Relaxed structures from a DFT study of an adlayer of CO on Ni/Si-terminated NiSi(111)

They can include metastable forms and reference structures, such as a clean host or a free molecule. Learned potentials proposed many of the starting structures, and made any amorphous part.

A slab (C18Ni42O18Si48), relaxed in rev-vdW-DF2 with the first 51 atoms held:
126
Lattice="12.2077 0 0 -3.6401 9.4845 0 0 0 25" pbc="T T F"
Si 10.925 0.632 6
Si 5.643 3.794 6
Si 0.36 6.955 6
Ni 10.224 2.833 6.214
Ni 4.942 5.995 6.214
Ni -0.341 9.156 6.214
Si 5.426 0.475 6.349
Si 0.144 3.637 6.349
Si 7.069 6.798 6.349
Si 1.746 1.488 6.425
Si 8.671 4.65 6.425
Si 3.389 7.811 6.425
Ni 3.874 2.291 6.56
Ni -1.409 5.453 6.56
Ni 5.516 8.614 6.56
Si 8.455 1.331 6.774
Si 3.172 4.492 6.774
Si -2.11 7.654 6.774
Ni 6.365 2.25 7.511
Ni 1.083 5.412 7.511
Ni 8.008 8.573 7.511
Ni -0.119 1.743 7.78
Ni 6.806 4.905 7.78
Ni 1.523 8.066 7.78
Si 9.998 2.662 8.517
Si 4.716 5.824 8.517
Si -0.567 8.985 8.517
Ni 2.372 1.702 8.731
Ni 9.297 4.863 8.731
Ni 4.015 8.025 8.731
Si 6.102 0.357 8.942
Si 4.499 2.505 8.866
Si 0.82 3.518 8.942
Si -0.783 5.667 8.866
Si 7.745 6.68 8.942
Si 6.142 8.828 8.866
Ni 8.229 1.16 9.077
Ni 2.947 4.321 9.077
Ni -2.336 7.483 9.077
Si 0.603 0.2 9.291
Si 7.528 3.361 9.291
Si 2.246 6.522 9.291
Ni 10.721 1.119 10.028
Ni 5.438 4.28 10.028
Ni 0.156 7.441 10.028
Ni 4.236 0.612 10.296
Ni -1.046 3.773 10.296
Ni 5.879 6.934 10.296
Si 2.147 1.531 11.033
Si 9.072 4.692 11.033
Si 3.789 7.854 11.033
Ni 6.689 0.541 11.207
Ni 1.44 3.71 11.162
Si 8.838 1.383 11.363
Si 3.58 4.492 11.385
Ni 8.281 6.861 11.39
Si -1.735 7.714 11.375
Si 5.181 2.378 11.548
Si -0.122 5.557 11.479
Si 6.796 8.711 11.46
Ni 2.006 6.295 11.61
Ni -3.278 9.467 11.572
Ni 7.309 3.157 11.655
Si -0.324 2.261 11.845
Si 1.248 8.535 11.849
Si 6.475 5.336 11.875
Ni 2.804 0.006 12.538
Ni 4.416 6.311 12.481
Ni 9.757 3.134 12.569
Ni 3.293 2.685 12.817
Ni -1.968 5.921 12.788
Ni 4.915 9.043 12.756
Si 6.474 0.277 13.502
Si 1.332 3.658 13.466
Si 0.779 0.585 13.702
Si 8.186 6.15 13.668
Si 2.578 6.793 13.806
Si 9.704 1.144 13.942
Ni 0.444 5.779 13.891
Ni 7.418 8.527 13.869
Ni 5.705 2.445 14.016
Si 7.89 3.466 14.032
Ni -0.477 2.433 14.178
Ni 6.087 5.067 14.241
Si 5.455 7.324 14.154
Ni 0.988 8.413 14.212
Si 3.753 1.059 14.31
Si -1.584 4.41 14.307
Si -1.234 7.562 14.298
Si 3.878 3.997 14.594
C 8.012 7.193 15.216
C -2.375 9.053 15.235
C 8.58 1.997 15.293
C 3.205 5.728 15.327
C 10.519 0.057 15.379
C 0.547 5.347 15.638
C 9.297 4.468 15.651
C 4.612 8.071 15.65
C 5.884 2.121 15.769
C -0.269 2.394 15.96
C 6.077 5.089 16.044
C 1.223 8.36 15.997
C 3.307 1.552 16.143
C -1.36 6.859 16.18
C 3.375 3.126 16.3
O 8 7.165 16.4
O -2.567 9.242 16.401
O 8.56 1.868 16.475
O 3.23 5.992 16.496
O 10.577 0.061 16.552
O 4.243 8.555 16.623
O 0.71 5.042 16.737
O 8.976 4.578 16.774
O 6.031 1.886 16.885
O 3.23 0.855 17.119
O -0.088 2.436 17.089
O 1.438 8.211 17.112
O 6.019 5.058 17.187
O -1.453 6.955 17.313
O 3.217 3.608 17.388
C 5.56 7.393 19.347
C 9.586 2.333 19.375
O 0.226 0.325 19.543
C 8.874 8.68 19.48
O 9.098 1.381 19.753
O 5.515 7.117 20.445
